Relaxed structures from a DFT study of these cases:
- Ta in place of one Si atom in the top plane of the Si-terminated TaSi2(10-12) surface
- Ta in place of one Si atom 0.4 Å below the Si-terminated TaSi2(10-12) surface
- Ta in place of one Si atom 1.9 Å below the Si-terminated TaSi2(10-12) surface
- Ta in place of one Si atom 4.2 Å below the Si-terminated TaSi2(10-12) surface

They can include metastable forms, forms that only their symmetry keeps from distorting, and reference structures, such as a clean host or a free molecule. Many lattices were held, and may come from another functional. Learned potentials proposed many of the starting structures, and made any amorphous part.

A slab (51 Si and 25 Ta atoms), relaxed in rev-vdW-DF2 with the first 24 atoms held:
76
Lattice="9.6002 0 0 0 10.607 0 0 0 23.9" pbc="T T F"
Si 1.147 6.573 5.538
Si 5.947 6.573 5.538
Si 3.547 10.157 5.5
Si 8.347 10.157 5.5
Si 2.4 2.47 5.988
Si 7.2 2.47 5.988
Si 3.654 5.536 6.361
Si 8.454 5.536 6.361
Ta 1.2 9.047 6.38
Ta 6 9.047 6.38
Ta 0 1.433 6.81
Ta 4.8 1.433 6.81
Ta 1.2 4.425 7.24
Ta 6 4.425 7.24
Si 3.654 7.937 7.259
Si 8.454 7.937 7.259
Si 2.4 0.395 7.632
Si 7.2 0.395 7.632
Si 3.547 3.315 8.12
Si 8.347 3.315 8.12
Si 1.147 6.899 8.082
Si 5.947 6.899 8.082
Si 0 9.819 8.569
Si 4.8 9.819 8.569
Si 1.256 2.258 8.922
Si 6.056 2.262 8.928
Ta 3.588 5.786 8.978
Ta 8.387 5.788 8.98
Ta 2.391 8.767 9.412
Ta 7.189 8.771 9.415
Ta 3.596 1.159 9.823
Ta 8.397 1.16 9.844
Si 1.246 4.666 9.827
Si 6.042 4.673 9.826
Si 4.789 7.752 10.215
Si 9.59 7.753 10.214
Si 1.134 0.041 10.728
Si 5.931 0.048 10.73
Si 3.557 3.65 10.692
Si 8.353 3.657 10.68
Si 2.381 6.573 11.157
Si 7.175 6.581 11.154
Ta 1.227 2.524 11.532
Ta 6.012 2.536 11.549
Si 3.639 9.626 11.561
Si 8.443 9.637 11.572
Ta 4.8 5.572 11.974
Ta 9.598 5.584 11.961
Si 3.673 1.41 12.414
Ta 1.167 8.514 12.421
Ta 5.962 8.51 12.42
Si 8.471 1.437 12.452
Si 2.37 4.544 12.77
Si 7.173 4.514 12.765
Si 3.498 7.392 13.298
Si 8.34 7.436 13.277
Si 1.167 0.353 13.409
Si 5.982 0.36 13.366
Si 0.002 3.37 13.654
Si 4.817 3.283 13.791
Ta 3.575 9.861 14.135
Ta 8.385 9.902 14.163
Si 5.952 6.425 14.336
Ta 2.401 2.352 14.437
Si 1.159 6.282 14.421
Ta 7.204 2.343 14.501
Ta 3.543 5.2 14.94
Ta 8.358 5.247 14.896
Si 1.211 8.793 15.042
Si 5.988 8.891 15.059
Si 4.862 1.283 15.342
Si 0.012 1.338 15.458
Si 5.936 4.345 15.733
Si 3.88 7.645 15.701
Si 8.546 7.685 15.689
Ta 0.854 3.796 15.997

A slab (51 Si and 25 Ta atoms), relaxed in rev-vdW-DF2 with the first 24 atoms held:
76
Lattice="9.6002 0 0 0 10.607 0 0 0 23.9" pbc="T T F"
Si 1.147 6.573 5.538
Si 5.947 6.573 5.538
Si 3.547 10.157 5.5
Si 8.347 10.157 5.5
Si 2.4 2.47 5.988
Si 7.2 2.47 5.988
Si 3.654 5.536 6.361
Si 8.454 5.536 6.361
Ta 1.2 9.047 6.38
Ta 6 9.047 6.38
Ta 0 1.433 6.81
Ta 4.8 1.433 6.81
Ta 1.2 4.425 7.24
Ta 6 4.425 7.24
Si 3.654 7.937 7.259
Si 8.454 7.937 7.259
Si 2.4 0.395 7.632
Si 7.2 0.395 7.632
Si 3.547 3.315 8.12
Si 8.347 3.315 8.12
Si 1.147 6.899 8.082
Si 5.947 6.899 8.082
Si 0 9.819 8.569
Si 4.8 9.819 8.569
Si 1.255 2.258 8.926
Si 6.05 2.265 8.938
Ta 3.593 5.784 8.975
Ta 8.389 5.787 8.985
Ta 2.392 8.774 9.405
Ta 7.187 8.772 9.412
Ta 3.596 1.159 9.825
Ta 8.394 1.159 9.845
Si 1.254 4.661 9.818
Si 6.052 4.679 9.83
Si 4.786 7.752 10.207
Si 9.591 7.755 10.231
Si 1.137 0.049 10.718
Si 5.934 0.05 10.731
Si 3.56 3.645 10.676
Si 8.328 3.641 10.675
Si 2.379 6.576 11.133
Si 7.203 6.604 11.181
Ta 1.216 2.528 11.542
Ta 6.002 2.537 11.574
Si 3.655 9.64 11.554
Si 8.438 9.624 11.566
Ta 9.578 5.552 11.923
Ta 4.795 5.57 11.954
Si 3.673 1.421 12.43
Ta 1.191 8.536 12.434
Ta 5.954 8.509 12.404
Si 8.464 1.415 12.474
Si 2.409 4.499 12.772
Si 7.165 4.507 12.788
Si 3.51 7.395 13.28
Si 5.992 0.34 13.405
Si 1.186 0.352 13.397
Si 8.352 7.429 13.379
Si 0.012 3.378 13.655
Si 4.809 3.297 13.844
Si 1.244 6.364 13.992
Ta 3.571 9.85 14.138
Ta 8.406 9.893 14.13
Si 5.948 6.394 14.281
Ta 2.393 2.334 14.472
Ta 7.219 2.36 14.543
Ta 8.396 5.267 14.912
Ta 3.515 5.24 14.971
Si 6.121 8.776 15.079
Si 1.056 8.677 15.158
Si 4.832 1.276 15.344
Si 9.59 1.247 15.463
Si 3.908 7.712 15.673
Si 5.953 4.412 15.762
Ta 0.674 3.685 16.055
Si 1.121 6.299 16.289

A slab (51 Si and 25 Ta atoms), relaxed in rev-vdW-DF2 with the first 24 atoms held:
76
Lattice="9.6002 0 0 0 10.607 0 0 0 23.9" pbc="T T F"
Si 1.147 6.573 5.538
Si 5.947 6.573 5.538
Si 3.547 10.157 5.5
Si 8.347 10.157 5.5
Si 2.4 2.47 5.988
Si 7.2 2.47 5.988
Si 3.654 5.536 6.361
Si 8.454 5.536 6.361
Ta 1.2 9.047 6.38
Ta 6 9.047 6.38
Ta 0 1.433 6.81
Ta 4.8 1.433 6.81
Ta 1.2 4.425 7.24
Ta 6 4.425 7.24
Si 3.654 7.937 7.259
Si 8.454 7.937 7.259
Si 2.4 0.395 7.632
Si 7.2 0.395 7.632
Si 3.547 3.315 8.12
Si 8.347 3.315 8.12
Si 1.147 6.899 8.082
Si 5.947 6.899 8.082
Si 0 9.819 8.569
Si 4.8 9.819 8.569
Si 1.256 2.267 8.924
Si 6.051 2.267 8.928
Ta 3.592 5.79 8.979
Ta 8.387 5.793 8.981
Ta 2.39 8.77 9.413
Ta 7.193 8.766 9.413
Ta 3.597 1.16 9.821
Ta 8.399 1.161 9.821
Si 1.245 4.676 9.822
Si 6.041 4.679 9.829
Si 0.002 7.751 10.244
Si 4.79 7.755 10.221
Si 1.134 0.047 10.722
Si 5.935 0.049 10.719
Si 8.345 3.648 10.684
Si 3.554 3.655 10.691
Si 2.369 6.59 11.161
Si 7.184 6.573 11.164
Ta 1.201 2.539 11.533
Ta 6.006 2.544 11.545
Si 3.65 9.631 11.556
Si 8.451 9.635 11.562
Ta 0 5.552 11.96
Ta 4.8 5.563 11.992
Si 3.675 1.417 12.399
Si 8.451 1.441 12.411
Ta 5.975 8.51 12.412
Ta 1.177 8.538 12.477
Si 2.376 4.519 12.78
Si 7.195 4.509 12.79
Si 1.124 0.402 13.316
Si 5.933 0.356 13.346
Si 3.504 7.425 13.306
Si 8.331 7.406 13.309
Si 9.598 3.232 13.771
Si 4.82 3.273 13.807
Ta 3.542 9.898 14.142
Ta 8.344 9.934 14.127
Si 1.199 6.344 14.263
Si 6.006 6.428 14.31
Ta 2.427 2.307 14.434
Ta 7.212 2.285 14.487
Ta 3.606 5.238 14.922
Ta 8.431 5.205 14.93
Si 6.009 8.912 15.061
Si 1.135 9.294 15.261
Si 4.856 1.292 15.352
Ta 0.151 1.289 15.604
Si 1.197 4.248 15.743
Si 5.984 4.348 15.719
Si 3.913 7.679 15.692
Si 8.958 7.661 15.661

A slab (51 Si and 25 Ta atoms), relaxed in rev-vdW-DF2 with the first 24 atoms held:
76
Lattice="9.6002 0 0 0 10.607 0 0 0 23.9" pbc="T T F"
Si 1.147 6.573 5.538
Si 5.947 6.573 5.538
Si 3.547 10.157 5.5
Si 8.347 10.157 5.5
Si 2.4 2.47 5.988
Si 7.2 2.47 5.988
Si 3.654 5.536 6.361
Si 8.454 5.536 6.361
Ta 1.2 9.047 6.38
Ta 6 9.047 6.38
Ta 0 1.433 6.81
Ta 4.8 1.433 6.81
Ta 1.2 4.425 7.24
Ta 6 4.425 7.24
Si 3.654 7.937 7.259
Si 8.454 7.937 7.259
Si 2.4 0.395 7.632
Si 7.2 0.395 7.632
Si 3.547 3.315 8.12
Si 8.347 3.315 8.12
Si 1.147 6.899 8.082
Si 5.947 6.899 8.082
Si 0 9.819 8.569
Si 4.8 9.819 8.569
Si 1.254 2.259 8.894
Si 6.057 2.269 8.938
Ta 3.596 5.786 8.983
Ta 8.391 5.78 8.986
Ta 2.389 8.771 9.412
Ta 7.186 8.774 9.412
Ta 3.589 1.166 9.833
Ta 8.395 1.158 9.819
Si 1.256 4.665 9.827
Si 6.046 4.677 9.835
Si 4.788 7.76 10.214
Si 9.586 7.756 10.213
Si 1.119 0.027 10.727
Si 5.924 0.063 10.72
Si 8.376 3.631 10.747
Si 3.56 3.657 10.699
Si 2.397 6.579 11.16
Si 7.172 6.575 11.163
Ta 1.256 2.486 11.479
Ta 5.991 2.557 11.562
Si 3.644 9.647 11.551
Si 8.444 9.639 11.565
Ta 0 5.646 11.947
Ta 4.807 5.566 11.987
Si 8.436 1.428 12.412
Ta 1.171 8.521 12.424
Ta 5.965 8.519 12.407
Si 3.65 1.457 12.46
Si 2.36 4.521 12.791
Si 7.199 4.535 12.862
Si 3.521 7.423 13.289
Si 8.294 7.423 13.331
Si 1.166 0.395 13.386
Si 5.962 0.35 13.351
Ta 0.001 3.451 13.708
Si 4.794 3.318 13.803
Ta 3.561 9.88 14.126
Ta 8.364 9.893 14.143
Si 1.161 6.418 14.333
Si 5.971 6.439 14.336
Ta 7.185 2.292 14.512
Ta 2.411 2.358 14.589
Ta 3.583 5.279 14.948
Si 1.222 8.943 15.048
Ta 8.356 5.343 15.099
Si 5.993 8.922 15.051
Si 4.806 1.289 15.341
Si 0.01 1.319 15.353
Si 5.923 4.361 15.748
Si 3.926 7.708 15.699
Si 8.712 7.788 15.734
Si 1.211 4.455 15.864

A slab (51 Si and 25 Ta atoms), relaxed in rev-vdW-DF2 with the first 24 atoms held:
76
Lattice="9.6002 0 0 0 10.607 0 0 0 23.9" pbc="T T F"
Si 1.147 6.573 5.538
Si 5.947 6.573 5.538
Si 3.547 10.157 5.5
Si 8.347 10.157 5.5
Si 2.4 2.47 5.988
Si 7.2 2.47 5.988
Si 3.654 5.536 6.361
Si 8.454 5.536 6.361
Ta 1.2 9.047 6.38
Ta 6 9.047 6.38
Ta 0 1.433 6.81
Ta 4.8 1.433 6.81
Ta 1.2 4.425 7.24
Ta 6 4.425 7.24
Si 3.654 7.937 7.259
Si 8.454 7.937 7.259
Si 2.4 0.395 7.632
Si 7.2 0.395 7.632
Si 3.547 3.315 8.12
Si 8.347 3.315 8.12
Si 1.147 6.899 8.082
Si 5.947 6.899 8.082
Si 0 9.819 8.569
Si 4.8 9.819 8.569
Si 1.254 2.268 8.939
Si 6.047 2.266 8.942
Ta 3.586 5.79 8.978
Ta 8.384 5.781 8.968
Ta 7.167 8.763 9.328
Ta 2.384 8.789 9.41
Ta 3.596 1.165 9.836
Si 1.236 4.673 9.833
Si 6.039 4.684 9.83
Ta 8.381 1.195 9.854
Si 4.777 7.76 10.213
Si 9.592 7.762 10.205
Si 5.943 0.042 10.73
Si 1.092 0.061 10.744
Si 3.553 3.665 10.705
Si 8.345 3.678 10.719
Si 2.376 6.569 11.142
Si 7.199 6.635 11.145
Ta 1.214 2.56 11.565
Ta 6.005 2.56 11.565
Si 3.624 9.663 11.554
Ta 8.288 9.575 11.705
Ta 4.806 5.586 11.983
Ta 9.596 5.586 11.989
Si 3.676 1.448 12.448
Ta 1.189 8.497 12.427
Si 8.449 1.505 12.491
Ta 5.877 8.497 12.48
Si 2.383 4.533 12.795
Si 7.172 4.54 12.808
Si 3.483 7.416 13.308
Si 1.15 0.349 13.405
Si 6.025 0.372 13.407
Si 8.304 7.459 13.361
Si 0.002 3.32 13.816
Si 4.797 3.305 13.817
Ta 3.575 9.903 14.133
Si 1.185 6.452 14.325
Si 5.976 6.455 14.35
Ta 8.383 9.939 14.382
Ta 2.397 2.344 14.49
Ta 7.181 2.38 14.543
Ta 3.588 5.274 14.934
Ta 8.4 5.292 14.933
Si 1.247 8.915 15.099
Si 5.972 8.933 15.14
Si 4.846 1.307 15.357
Si 0.07 1.355 15.382
Si 1.186 4.383 15.719
Si 5.956 4.39 15.735
Si 3.922 7.706 15.711
Si 8.738 7.699 15.763
